Relaxed structures: P-3m1 PtSe2(0001) on Fd-3m LaPt2(111)

9 cells of PtSe2(0001) on 4 of LaPt2(111), with [2-1-10] along [10-1]; the film is strained by −1.4% and −1.4% in the plane and +2.3% along its normal. The learned potential PET-MAD placed the film on the substrate, for up to three pairs of terminations. DFT then relaxed up to 6 Å on each side of the interface, with the rest of the substrate held and the rest of the film rigid, and the same atoms of each slab alone.

The interface (24 La, 75 Pt and 54 Se atoms), relaxed in r2SCAN+rVV10:
153
Lattice="11.032 0 0 -5.516 9.554 0 0 0 43.2" pbc="T T F"
La -0.005 3.196 7.482
La 5.511 3.196 7.482
La -2.763 7.973 7.482
La 2.753 7.973 7.482
Pt 1.378 0.788 8.988
Pt 4.158 0.794 8.996
Pt 6.894 0.788 8.988
Pt 9.674 0.794 8.996
Pt 2.763 3.201 8.993
Pt 8.279 3.201 8.993
Pt -1.38 5.565 8.988
Pt 1.4 5.571 8.996
Pt 4.136 5.565 8.988
Pt 6.916 5.571 8.996
Pt 0.005 7.978 8.993
Pt 5.521 7.978 8.993
La 0.001 3.188 10.758
La 5.517 3.188 10.758
La -2.757 7.965 10.758
La 2.759 7.965 10.758
Pt 2.758 1.591 11.252
Pt 8.274 1.591 11.252
Pt 0 6.368 11.252
Pt 5.516 6.368 11.252
La -0.003 0.003 11.814
La 5.513 0.003 11.814
La -2.761 4.78 11.814
La 2.755 4.78 11.814
Pt 2.758 0 13.5
Pt 8.274 0 13.5
Pt -1.379 2.389 13.5
Pt 1.379 2.389 13.5
Pt 4.137 2.389 13.5
Pt 6.895 2.389 13.5
Pt 0 4.777 13.5
Pt 5.516 4.777 13.5
Pt -4.137 7.165 13.5
Pt -1.379 7.165 13.5
Pt 1.379 7.165 13.5
Pt 4.137 7.165 13.5
La 5.522 0.011 15.199
La 2.771 4.77 15.205
La 8.269 4.767 15.198
La -5.508 9.549 15.174
Pt 0.002 3.215 15.726
Pt -2.732 7.947 15.726
Pt 2.734 7.946 15.726
Pt 5.516 3.185 15.772
La -0.012 6.378 16.263
La 2.77 1.601 16.355
La 8.263 1.599 16.354
La 5.517 6.353 16.356
Pt 0.011 1.591 17.892
Pt -1.388 3.958 17.938
Pt 1.4 3.963 17.938
Pt -2.784 6.365 17.942
Pt 2.79 6.361 17.938
Pt -4.13 8.758 17.895
Pt -1.384 8.781 17.942
Pt 1.397 8.776 17.939
Pt 4.147 8.751 17.892
Pt 5.529 1.59 18.014
Pt 4.149 3.97 18.022
Pt 6.902 3.973 18.015
La 0.014 6.36 19.581
La 2.703 1.548 19.856
La 8.355 1.547 19.856
La 5.527 6.45 19.856
Pt -5.506 9.552 20.064
Pt -2.67 4.821 20.178
Pt 2.704 4.81 20.183
Pt 0.009 9.456 20.178
Se 5.515 3.188 22.244
Se -1.839 3.333 22.193
Se 1.837 3.329 22.195
Se -3.544 6.294 22.187
Se 3.553 6.303 22.195
Se -1.703 9.482 22.188
Se 1.713 9.486 22.194
Se -0.003 0.005 22.385
Se 0.009 6.368 22.455
Pt 1.863 1.082 23.621
Pt 5.515 1.073 23.645
Pt 9.168 1.08 23.623
Pt 3.68 4.247 23.646
Pt 7.347 4.246 23.645
Pt 5.514 7.405 23.622
Pt -0.001 4.258 23.7
Pt -1.827 7.427 23.687
Pt 1.831 7.43 23.7
Se 3.684 2.133 24.945
Se 7.339 2.136 24.947
Se 5.514 5.302 24.944
Se -3.664 8.489 24.95
Se -0.006 2.15 24.972
Se -1.872 5.301 25.033
Se 1.867 5.295 25.039
Se -0.008 8.53 25.033
Se 3.654 8.489 24.972
Se 3.645 0.022 27.683
Se 7.322 0.022 27.683
Se 11 0.022 27.683
Se 1.806 3.207 27.683
Se 5.484 3.207 27.683
Se 9.161 3.207 27.683
Se -0.032 6.391 27.683
Se 3.645 6.391 27.683
Se 7.322 6.391 27.683
Pt 1.806 1.083 29.018
Pt 5.483 1.083 29.018
Pt 9.161 1.083 29.018
Pt -0.033 4.268 29.018
Pt 3.645 4.268 29.018
Pt 7.322 4.268 29.018
Pt -1.871 7.453 29.018
Pt 1.806 7.453 29.018
Pt 5.483 7.453 29.018
Se -0.033 2.145 30.353
Se 3.645 2.145 30.353
Se 7.322 2.145 30.353
Se -1.871 5.33 30.353
Se 1.806 5.33 30.353
Se 5.483 5.33 30.353
Se -3.71 8.514 30.353
Se -0.033 8.514 30.353
Se 3.645 8.514 30.353
Se 3.649 0.022 33.095
Se 7.326 0.022 33.095
Se 11.003 0.022 33.095
Se 1.81 3.207 33.095
Se 5.487 3.207 33.095
Se 9.165 3.207 33.095
Se -0.029 6.391 33.095
Se 3.649 6.391 33.095
Se 7.326 6.391 33.095
Pt 1.812 1.083 34.411
Pt 5.489 1.083 34.411
Pt 9.167 1.083 34.411
Pt -0.027 4.268 34.411
Pt 3.651 4.268 34.411
Pt 7.328 4.268 34.411
Pt -1.865 7.452 34.411
Pt 1.812 7.452 34.411
Pt 5.489 7.452 34.411
Se -0.026 2.145 35.749
Se 3.651 2.145 35.749
Se 7.328 2.145 35.749
Se -1.865 5.329 35.749
Se 1.812 5.329 35.749
Se 5.49 5.329 35.749
Se -3.704 8.514 35.749
Se -0.026 8.514 35.749
Se 3.651 8.514 35.749

The strained slab of P-3m1 PtSe2(0001) alone (27 Pt and 54 Se atoms), relaxed in r2SCAN+rVV10:
81
Lattice="11.032 0 0 -5.516 9.554 0 0 0 26.88" pbc="T T F"
Se 0.008 0.002 6.708
Se 3.686 0.003 6.708
Se 7.363 0.003 6.708
Se -1.831 3.187 6.709
Se 1.846 3.187 6.708
Se 5.524 3.187 6.708
Se -3.669 6.372 6.708
Se 0.008 6.372 6.709
Se 3.685 6.372 6.708
Pt 1.846 1.065 8.048
Pt 5.524 1.065 8.048
Pt 9.202 1.064 8.048
Pt 0.008 4.249 8.048
Pt 3.685 4.249 8.048
Pt 7.362 4.249 8.048
Pt -1.831 7.434 8.048
Pt 1.846 7.434 8.048
Pt 5.523 7.433 8.048
Se 0.007 2.126 9.367
Se 3.685 2.125 9.366
Se 7.362 2.125 9.366
Se -1.831 5.309 9.366
Se 1.845 5.31 9.366
Se 5.522 5.309 9.366
Se -3.671 8.494 9.366
Se 0.007 8.495 9.367
Se 3.684 8.494 9.366
Se 0.007 0.009 12.107
Se 3.684 0.009 12.107
Se 7.362 0.009 12.107
Se -1.832 3.194 12.107
Se 1.846 3.194 12.107
Se 5.523 3.194 12.107
Se -3.67 6.379 12.107
Se 0.007 6.379 12.107
Se 3.684 6.379 12.107
Pt 1.845 1.071 13.441
Pt 5.523 1.071 13.441
Pt 9.2 1.071 13.441
Pt 0.007 4.255 13.441
Pt 3.684 4.255 13.441
Pt 7.361 4.255 13.441
Pt -1.832 7.44 13.441
Pt 1.845 7.44 13.441
Pt 5.523 7.44 13.441
Se 0.007 2.132 14.776
Se 3.684 2.132 14.776
Se 7.361 2.132 14.776
Se -1.832 5.317 14.776
Se 1.845 5.317 14.776
Se 5.523 5.317 14.776
Se -3.671 8.502 14.776
Se 0.007 8.502 14.776
Se 3.684 8.502 14.776
Se 0.011 0.009 17.518
Se 3.688 0.009 17.518
Se 7.365 0.009 17.518
Se -1.828 3.194 17.518
Se 1.849 3.194 17.518
Se 5.527 3.194 17.518
Se -3.667 6.378 17.518
Se 0.011 6.378 17.518
Se 3.688 6.378 17.518
Pt 1.851 1.07 18.834
Pt 5.529 1.07 18.834
Pt 9.206 1.07 18.834
Pt 0.013 4.255 18.834
Pt 3.69 4.255 18.834
Pt 7.367 4.255 18.834
Pt -1.826 7.439 18.834
Pt 1.851 7.439 18.834
Pt 5.529 7.439 18.834
Se 0.013 2.132 20.172
Se 3.69 2.132 20.172
Se 7.368 2.132 20.172
Se -1.826 5.317 20.172
Se 1.852 5.317 20.172
Se 5.529 5.317 20.172
Se -3.664 8.501 20.172
Se 0.013 8.501 20.172
Se 3.69 8.501 20.172

The interface (24 La, 75 Pt and 54 Se atoms), relaxed in r2SCAN+rVV10:
153
Lattice="11.032 0 0 -5.516 9.554 0 0 0 40.32" pbc="T T F"
Pt 1.356 0.787 6.617
Pt 4.162 0.788 6.616
Pt 6.872 0.787 6.617
Pt 9.678 0.788 6.616
Pt 2.757 3.219 6.621
Pt 8.273 3.219 6.621
Pt -1.402 5.564 6.617
Pt 1.404 5.565 6.616
Pt 4.114 5.564 6.617
Pt 6.92 5.565 6.616
Pt -0.001 7.996 6.621
Pt 5.515 7.996 6.621
La -0.003 3.188 7.664
La 5.513 3.188 7.664
La -2.761 7.965 7.664
La 2.755 7.965 7.664
Pt 2.757 1.59 8.797
Pt 8.273 1.59 8.797
Pt -0.001 6.367 8.797
Pt 5.515 6.367 8.797
La 5.512 0.001 9.279
La 11.028 0.001 9.279
La 2.754 4.778 9.279
La 8.27 4.778 9.279
Pt 2.758 0 10.991
Pt 8.274 0 10.991
Pt -1.379 2.389 10.991
Pt 1.379 2.389 10.991
Pt 4.137 2.389 10.991
Pt 6.895 2.389 10.991
Pt 0 4.777 10.991
Pt 5.516 4.777 10.991
Pt -4.137 7.165 10.991
Pt -1.379 7.165 10.991
Pt 1.379 7.165 10.991
Pt 4.137 7.165 10.991
La 0 0 12.68
La 5.516 0 12.68
La -2.758 4.777 12.68
La 2.758 4.777 12.68
Pt -0.045 3.16 13.217
Pt 5.555 3.164 13.224
Pt -2.76 7.967 13.212
Pt 2.758 8.013 13.219
La 2.752 1.595 13.702
La -0.006 6.377 13.717
La 5.511 6.377 13.709
La 8.266 1.598 13.946
Pt 1.376 3.986 15.366
Pt 4.145 3.986 15.389
Pt 2.761 6.383 15.377
Pt -0.014 1.598 15.519
Pt 5.539 1.604 15.537
Pt -1.387 3.971 15.529
Pt 6.904 3.972 15.535
Pt -2.748 6.384 15.465
Pt -4.123 8.758 15.477
Pt -1.379 8.758 15.469
Pt 1.396 8.782 15.538
Pt 4.134 8.775 15.52
La 2.767 1.475 16.966
La -0.103 6.449 16.999
La 5.651 6.438 16.986
Pt 2.76 4.787 17.578
La 8.278 1.607 17.675
Pt 0 0.004 17.768
Pt 5.516 0.01 17.777
Pt -2.754 4.802 17.774
La 0.262 3.349 18.156
La 5.251 3.351 18.209
La 2.777 7.665 18.188
La -2.732 7.993 18.616
Se 2.76 2.608 19.902
Se 0.885 5.88 19.91
Se 4.699 5.896 19.956
Se -2.732 5.582 20.128
Se -4.816 9.191 20.124
Se -0.644 9.204 20.14
Se -1.068 2.574 20.576
Se 6.653 2.588 20.609
Se 2.797 9.257 20.59
Pt -0.858 6.918 21.444
Pt 2.796 0.603 21.454
Pt 0.964 3.746 21.539
Pt 6.449 6.913 21.467
Pt 4.654 3.748 21.599
Pt 2.804 6.935 21.576
Pt 6.456 0.548 21.953
Pt 10.171 0.553 21.95
Pt 8.325 3.771 21.951
Se 2.796 4.807 22.772
Se -2.717 7.999 22.754
Se 1.096 1.648 22.971
Se 4.497 1.633 22.995
Se -0.786 4.932 22.966
Se 6.443 4.945 23.027
Se 0.886 7.858 22.975
Se 4.716 7.882 23.001
Se 8.312 1.627 23.371
Se -0.877 2.703 25.658
Se 2.8 2.703 25.658
Se 6.477 2.703 25.658
Se -2.716 5.888 25.658
Se 0.961 5.888 25.658
Se 4.639 5.888 25.658
Se -4.555 9.072 25.658
Se -0.877 9.072 25.658
Se 2.8 9.072 25.658
Pt 2.8 0.58 26.993
Pt 6.477 0.58 26.993
Pt 10.154 0.58 26.993
Pt 0.961 3.764 26.993
Pt 4.638 3.764 26.993
Pt 8.316 3.764 26.993
Pt -0.878 6.949 26.993
Pt 2.8 6.949 26.993
Pt 6.477 6.949 26.993
Se 0.961 1.641 28.328
Se 4.638 1.641 28.328
Se 8.316 1.641 28.328
Se -0.878 4.826 28.328
Se 2.8 4.826 28.328
Se 6.477 4.826 28.328
Se -2.716 8.011 28.328
Se 0.961 8.011 28.328
Se 4.638 8.011 28.328
Se -0.874 2.703 31.07
Se 2.804 2.703 31.07
Se 6.481 2.703 31.07
Se -2.712 5.888 31.07
Se 0.965 5.888 31.07
Se 4.642 5.888 31.07
Se -4.551 9.072 31.07
Se -0.874 9.072 31.07
Se 2.804 9.072 31.07
Pt 2.806 0.579 32.386
Pt 6.483 0.579 32.386
Pt 10.16 0.579 32.386
Pt 0.967 3.764 32.386
Pt 4.644 3.764 32.386
Pt 8.322 3.764 32.386
Pt -0.872 6.948 32.386
Pt 2.806 6.948 32.386
Pt 6.483 6.948 32.386
Se 0.967 1.641 33.724
Se 4.645 1.641 33.724
Se 8.322 1.641 33.724
Se -0.871 4.826 33.724
Se 2.806 4.826 33.724
Se 6.483 4.826 33.724
Se -2.71 8.01 33.724
Se 0.967 8.01 33.724
Se 4.645 8.01 33.724

The interface (24 La, 75 Pt and 54 Se atoms), relaxed in r2SCAN+rVV10:
153
Lattice="11.032 0 0 -5.516 9.554 0 0 0 43.2" pbc="T T F"
Pt 0.014 0.025 7.308
Pt 5.53 0.025 7.308
Pt -2.744 4.802 7.308
Pt 2.772 4.802 7.308
La -0.004 3.19 7.601
La 5.512 3.19 7.601
La -2.762 7.967 7.601
La 2.754 7.967 7.601
Pt 1.386 0.787 9.525
Pt 4.141 0.802 9.52
Pt 6.902 0.787 9.525
Pt 9.657 0.802 9.52
Pt 2.751 3.185 9.515
Pt 8.267 3.185 9.515
Pt -1.372 5.564 9.525
Pt 1.383 5.579 9.52
Pt 4.144 5.564 9.525
Pt 6.899 5.579 9.52
Pt -0.007 7.962 9.515
Pt 5.509 7.962 9.515
La -0.002 3.184 11.13
La 5.515 3.184 11.13
La -2.76 7.961 11.13
La 2.756 7.961 11.13
Pt 2.757 1.59 11.743
Pt 8.273 1.59 11.743
Pt -0.001 6.367 11.743
Pt 5.515 6.367 11.743
La 5.512 -0.001 12.295
La 11.028 -0.001 12.295
La 2.754 4.776 12.295
La 8.27 4.776 12.295
Pt 2.758 0 13.972
Pt 8.274 0 13.972
Pt -1.379 2.389 13.972
Pt 1.379 2.389 13.972
Pt 4.137 2.389 13.972
Pt 6.895 2.389 13.972
Pt 0 4.777 13.972
Pt 5.516 4.777 13.972
Pt -4.137 7.165 13.972
Pt -1.379 7.165 13.972
Pt 1.379 7.165 13.972
Pt 4.137 7.165 13.972
La 2.767 4.769 15.628
La 5.521 0 15.656
La -2.751 4.771 15.654
La -5.501 9.548 15.659
Pt -0.006 3.177 16.215
Pt 5.527 3.176 16.215
Pt -2.751 7.957 16.167
Pt 2.765 7.973 16.215
La 8.275 1.589 16.804
La 0.079 6.329 16.823
La 5.447 6.323 16.838
La 2.757 1.672 16.854
Pt -2.748 6.327 18.348
Pt 0.012 1.567 18.42
Pt 5.521 1.567 18.424
Pt -1.399 3.951 18.428
Pt 1.391 4.006 18.401
Pt 4.113 3.987 18.4
Pt 6.913 3.961 18.43
Pt 2.766 6.345 18.402
Pt -1.333 8.732 18.355
Pt -4.139 8.754 18.368
Pt 1.395 8.779 18.431
Pt 4.166 8.758 18.427
La 8.294 1.547 20.213
La -0.449 6.564 20.242
La 2.819 0.952 20.273
La 6.031 6.601 20.258
Se -2.724 5.726 22.231
Se -0.842 8.965 22.24
Se -4.587 8.974 22.258
Se -0.835 2.612 22.381
Se 6.415 2.612 22.379
Se 2.797 8.904 22.377
Se 2.79 2.687 22.596
Se 1.038 5.721 22.586
Se 4.543 5.719 22.588
Pt 6.477 0.466 23.738
Pt 10.14 0.468 23.737
Pt 8.306 3.639 23.735
Pt 2.796 0.44 23.773
Pt -0.907 6.841 23.769
Pt 6.49 6.84 23.767
Pt 0.934 3.641 23.944
Pt 4.643 3.64 23.946
Pt 2.79 6.852 23.938
Se -2.725 7.891 25.049
Se 0.912 1.47 25.142
Se 4.657 1.461 25.134
Se 8.306 1.525 25.077
Se -0.961 4.715 25.133
Se 6.536 4.718 25.131
Se 0.914 7.953 25.134
Se 4.658 7.955 25.136
Se 2.783 4.716 25.306
Se -0.92 2.606 27.804
Se 2.757 2.606 27.804
Se 6.435 2.606 27.804
Se -2.758 5.79 27.804
Se 0.919 5.79 27.804
Se 4.596 5.79 27.804
Se -4.597 8.975 27.804
Se -0.92 8.975 27.804
Se 2.757 8.975 27.804
Pt 2.757 0.482 29.139
Pt 6.435 0.482 29.139
Pt 10.112 0.482 29.139
Pt 0.919 3.667 29.139
Pt 4.596 3.667 29.139
Pt 8.273 3.667 29.139
Pt -0.92 6.851 29.139
Pt 2.757 6.851 29.139
Pt 6.435 6.851 29.139
Se 0.919 1.544 30.474
Se 4.596 1.544 30.474
Se 8.273 1.544 30.474
Se -0.92 4.729 30.474
Se 2.757 4.729 30.474
Se 6.435 4.729 30.474
Se -2.759 7.913 30.474
Se 0.918 7.913 30.474
Se 4.596 7.913 30.474
Se -0.916 2.605 33.216
Se 2.761 2.605 33.216
Se 6.439 2.605 33.216
Se -2.755 5.79 33.216
Se 0.923 5.79 33.216
Se 4.6 5.79 33.216
Se -4.593 8.975 33.216
Se -0.916 8.975 33.216
Se 2.761 8.975 33.216
Pt 2.763 0.482 34.532
Pt 6.441 0.482 34.532
Pt 10.118 0.482 34.532
Pt 0.925 3.666 34.532
Pt 4.602 3.666 34.532
Pt 8.279 3.666 34.532
Pt -0.914 6.851 34.532
Pt 2.763 6.851 34.532
Pt 6.441 6.851 34.532
Se 0.925 1.543 35.87
Se 4.602 1.543 35.87
Se 8.28 1.543 35.87
Se -0.914 4.728 35.87
Se 2.764 4.728 35.87
Se 6.441 4.728 35.87
Se -2.752 7.913 35.87
Se 0.925 7.913 35.87
Se 4.602 7.913 35.87
